Relaxed structures from a DFT study of an interstitial N2 molecule in amorphous InGaZnO4

They can include metastable forms and reference structures, such as a clean host or a free molecule. Learned potentials proposed many of the starting structures, and made any amorphous part.

A periodic cell (Ga24In24N2O96Zn24), relaxed in r2SCAN:
170
Lattice="12.9591 0 0 0 12.9591 0 0 0 12.9591" pbc="T T T"
O 7.568 0.447 0.159
Zn 1.187 10.216 0.218
O 10.431 0.647 0.258
O 3.332 5.814 0.318
In 5.367 6.224 0.408
In 10.226 2.678 0.616
Zn 11.286 9.832 0.571
Zn 8.75 8.323 0.808
In 12.004 6.949 0.976
O 0.461 0.981 1.154
O 7.651 6.811 1.206
O 2.776 9.701 1.165
Zn 11.855 12.764 1.151
O 9.615 4.541 1.279
O 12.65 11.002 1.325
O 6.616 2.582 1.522
In 2.494 4.369 1.62
O 10.462 8.363 1.571
In 4.352 11.036 1.612
O 6.089 9.608 1.676
O 8.955 11.418 1.709
O 3.482 12.898 1.778
Ga 7.081 0.855 1.902
O 3.943 2.949 2.069
O 0.803 7.039 2.24
Zn 1.617 12.674 2.165
O 5.58 5.379 2.271
Ga 7.349 10.828 2.342
O 0.6 4 2.468
O 6.177 12.294 2.465
O 10.93 2.537 2.64
Ga 5.589 3.577 2.684
In 2.264 8.39 2.656
Ga 3.641 1.372 2.924
O 11.459 6.04 2.97
Ga 7.638 6.312 3.001
O 8.485 0.988 3.093
In 12.875 2.082 3.11
O 4.136 7.709 3.058
Zn 9.839 12.511 3.214
O 11.724 12.613 3.188
In 10.161 4.362 3.333
Ga 0.346 5.618 3.31
Ga 12.558 10.944 3.274
O 1.417 11.189 3.358
O 1.889 1.302 3.539
O 2.821 5.262 3.571
Zn 10.603 7.89 3.647
O 8.112 4.635 3.666
O 4.22 10.712 3.83
Ga 4.567 6.031 3.856
In 5.505 9.024 3.919
O 7.397 9.999 3.95
O 11.856 9.423 3.979
O 5.062 1.348 4.111
O 6.319 6.977 4.147
O 8.8 7.338 4.147
Zn 5.138 12.356 4.437
O 5.348 4.14 4.48
O 1.911 8.864 4.677
Ga 2.435 10.815 4.929
In 8.062 1.082 5.059
O 0.508 5.515 5.128
O 12.915 1.774 5.198
O 9.444 12.099 5.163
Zn 7.161 4.51 5.317
O 10.833 4.103 5.396
O 3.036 12.629 5.386
Ga 1.731 1.175 5.484
Zn 8.122 10.707 5.533
In 2.403 4.766 5.632
O 11.282 7.271 5.626
Ga 7.487 7.674 5.569
O 4.022 6.278 5.745
O 6.758 12.455 5.684
In 12.876 8.95 5.791
In 4.873 2.567 5.936
O 2.756 2.721 5.902
O 0.617 10.96 5.933
O 7.08 2.657 6.031
Ga 11.817 5.527 5.973
O 5.977 8.776 6.039
Zn 11.441 2.373 6.245
In 3.015 8.085 6.365
O 8.652 8.974 6.484
O 9.59 1.505 6.559
O 7.106 6.039 6.584
O 3.344 10.164 6.582
Ga 10.23 8.056 6.936
Ga 9.94 12.606 6.869
O 1.129 7.942 7.19
O 1.383 0.389 7.294
O 11.381 9.438 7.294
O 4.782 0.999 7.405
Ga 5.337 6.024 7.365
Ga 0.144 11.908 7.379
In 3.386 12.163 7.436
O 4.838 4.199 7.534
Ga 6.369 12.789 7.466
Zn 8.146 2.462 7.688
O 2.087 5.102 7.737
O 11.529 12.789 7.685
O 12.168 5.5 7.761
O 4.292 7.478 8.014
In 5.364 9.416 7.99
O 5.327 11.449 8.023
O 8.694 11.75 7.956
O 12.451 2.491 8.168
O 9.626 6.887 8.196
Zn 8.588 9.824 8.372
Zn 8.085 5.743 8.454
O 7.165 1.014 8.608
Zn 1.398 1.756 8.678
Ga 3.366 4.223 8.694
In 0.832 6.571 8.676
O 8.381 3.88 8.875
Ga 12.18 4.11 8.919
O 0.133 11.093 9.097
O 6.243 6.118 9.164
O 7.051 9.111 9.208
Zn 11.887 9.575 9.152
Zn 11.627 1.025 9.287
O 3.02 2.531 9.296
O 2.74 12.366 9.404
In 4.977 1.563 9.48
Zn 8.531 0.038 9.599
O 9.865 1.458 9.82
O 12.293 7.737 9.831
O 9.946 9.328 9.842
O 4.147 9.467 9.8
O 10.803 4.455 10.126
Ga 9.386 3.2 10.249
O 0.45 4.704 10.19
O 3.866 5.204 10.23
In 10.326 7.063 10.177
In 4.039 7.437 10.152
Ga 1.135 12.079 10.277
O 0.351 0.852 10.45
Zn 5.919 4.683 10.422
O 1.992 7.121 10.441
Zn 7.04 7.651 10.432
O 5.245 12.803 10.523
O 5.935 2.812 10.754
O 8.468 6.442 10.808
In 3.897 11.226 10.797
O 8.249 11.853 11.137
Ga 9.073 10.168 11.212
Zn 0.485 7.739 11.449
In 2.185 5.197 11.586
Ga 12.028 4.863 11.658
O 1.878 11.272 11.722
O 5.453 7.652 11.791
Zn 6.427 12.445 11.905
O 8.783 3.251 11.985
N 3.147 1.182 12.185
O 10.756 6.234 12.219
O 7.965 9.108 12.225
In 0.624 1.989 12.29
O 6.551 4.887 12.326
O 10.325 10.929 12.33
O 11.879 3.16 12.352
Zn 6.796 2.872 12.493
O 0.348 5.939 12.531
O 5.128 11.03 12.538
N 4.163 1.324 12.562
O 1.974 3.449 12.678
In 8.625 5.416 12.653
Zn 6.035 9.321 12.652
O 12.819 8.745 12.874
Ga 9.151 12.329 12.94

A periodic cell (Ga24In24N2O96Zn24), relaxed in HSE06:
170
Lattice="12.9591 0 0 0 12.9591 0 0 0 12.9591" pbc="T T T"
O 7.547 0.45 0.16
Zn 1.195 10.206 0.212
O 10.413 0.648 0.283
O 3.339 5.791 0.296
In 5.366 6.194 0.38
In 10.247 2.678 0.606
Zn 11.308 9.837 0.552
Zn 8.763 8.311 0.801
In 12.024 6.96 0.964
O 0.452 0.991 1.164
O 7.674 6.798 1.208
O 2.76 9.707 1.202
Zn 11.85 12.772 1.175
O 9.611 4.515 1.269
O 12.663 11.003 1.324
O 6.607 2.587 1.527
O 10.485 8.36 1.55
In 2.508 4.372 1.609
In 4.335 11.036 1.616
O 6.058 9.626 1.683
O 8.914 11.427 1.71
O 3.47 12.892 1.789
Ga 7.083 0.865 1.905
O 3.935 2.947 2.067
O 0.807 7.056 2.244
Zn 1.608 12.682 2.192
O 5.553 5.391 2.253
Ga 7.313 10.842 2.344
O 0.626 4.015 2.456
O 6.163 12.315 2.464
O 10.965 2.556 2.622
Ga 5.573 3.592 2.667
In 2.262 8.395 2.682
Ga 3.638 1.373 2.923
O 11.469 6.034 2.946
Ga 7.661 6.341 3.007
O 8.47 0.991 3.114
In 12.9 2.12 3.111
O 4.123 7.729 3.103
Zn 9.808 12.492 3.224
O 11.689 12.573 3.185
In 10.177 4.361 3.314
Ga 0.354 5.625 3.297
Ga 12.549 10.93 3.267
O 1.394 11.205 3.388
O 1.892 1.314 3.543
O 2.834 5.26 3.566
Zn 10.618 7.886 3.64
O 8.151 4.678 3.672
O 4.214 10.72 3.835
Ga 4.568 6.042 3.853
In 5.492 9.037 3.939
O 11.867 9.416 3.996
O 7.363 10.023 3.953
O 5.036 1.347 4.126
O 6.322 6.985 4.135
O 8.796 7.387 4.14
Zn 5.147 12.357 4.429
O 5.356 4.139 4.464
O 1.906 8.87 4.689
Ga 2.424 10.817 4.941
In 8.056 1.076 5.072
O 0.518 5.501 5.11
O 12.922 1.775 5.183
O 9.434 12.086 5.175
Zn 7.162 4.505 5.294
O 10.854 4.1 5.374
O 3.015 12.628 5.405
Ga 1.736 1.185 5.488
Zn 8.138 10.682 5.53
In 2.413 4.777 5.624
O 11.284 7.253 5.627
Ga 7.482 7.678 5.565
O 4.016 6.29 5.745
O 6.756 12.473 5.693
In 12.878 8.956 5.806
In 4.871 2.572 5.93
O 2.762 2.738 5.888
O 7.074 2.655 6.025
Ga 11.835 5.518 5.961
O 5.984 8.779 6.043
O 0.628 10.944 5.975
Zn 11.445 2.367 6.234
In 3.015 8.089 6.371
O 9.582 1.494 6.548
O 8.659 8.956 6.493
O 7.106 6.041 6.568
O 3.343 10.157 6.583
Ga 10.235 8.031 6.935
Ga 9.94 12.602 6.87
O 1.135 7.927 7.18
O 1.381 0.402 7.301
O 11.382 9.407 7.3
O 4.771 1.013 7.415
Ga 5.345 6.029 7.362
Ga 0.148 11.924 7.391
In 3.378 12.153 7.434
O 4.833 4.213 7.519
Ga 6.335 12.804 7.459
Zn 8.131 2.444 7.689
O 2.091 5.106 7.728
O 12.181 5.49 7.749
O 11.535 12.809 7.661
O 4.307 7.482 8.016
In 5.372 9.418 7.995
O 5.315 11.447 8.001
O 8.738 11.731 7.975
O 12.453 2.498 8.18
O 9.63 6.886 8.215
Zn 8.099 5.721 8.42
Zn 8.6 9.807 8.382
O 7.165 0.991 8.604
Zn 1.4 1.761 8.688
Ga 3.369 4.23 8.681
In 0.831 6.567 8.664
O 8.413 3.867 8.86
Ga 12.184 4.116 8.92
O 0.099 11.117 9.111
O 6.269 6.101 9.15
O 7.048 9.104 9.203
Zn 11.876 9.575 9.155
Zn 11.633 1.025 9.283
O 3.029 2.541 9.287
O 2.727 12.331 9.389
In 4.963 1.557 9.489
Zn 8.541 0.023 9.592
O 9.872 1.448 9.827
O 12.284 7.726 9.821
O 4.16 9.465 9.804
O 9.94 9.326 9.873
O 10.815 4.44 10.13
In 4.024 7.445 10.146
Ga 9.4 3.191 10.244
O 0.451 4.716 10.188
O 3.864 5.213 10.218
In 10.321 7.072 10.19
Ga 1.13 12.077 10.281
Zn 5.913 4.677 10.417
O 1.992 7.113 10.422
Zn 7.032 7.632 10.417
O 0.363 0.852 10.471
O 5.214 12.803 10.53
O 5.935 2.805 10.738
In 3.886 11.217 10.792
O 8.482 6.473 10.856
O 8.242 11.855 11.148
Ga 9.063 10.174 11.232
Zn 0.473 7.714 11.431
In 2.186 5.191 11.575
Ga 12.036 4.862 11.656
O 1.882 11.254 11.707
O 5.437 7.637 11.787
Zn 6.413 12.423 11.902
O 8.797 3.25 11.976
N 3.162 1.182 12.211
O 10.778 6.228 12.217
In 0.625 1.991 12.306
O 6.564 4.879 12.318
O 7.955 9.13 12.251
O 10.308 10.937 12.348
O 11.892 3.161 12.351
Zn 6.813 2.861 12.479
O 0.359 5.937 12.528
O 5.104 11.019 12.536
N 4.17 1.358 12.577
O 1.968 3.452 12.666
In 8.632 5.403 12.658
Zn 6.022 9.311 12.661
O 12.829 8.741 12.854
Ga 9.134 12.337 12.95
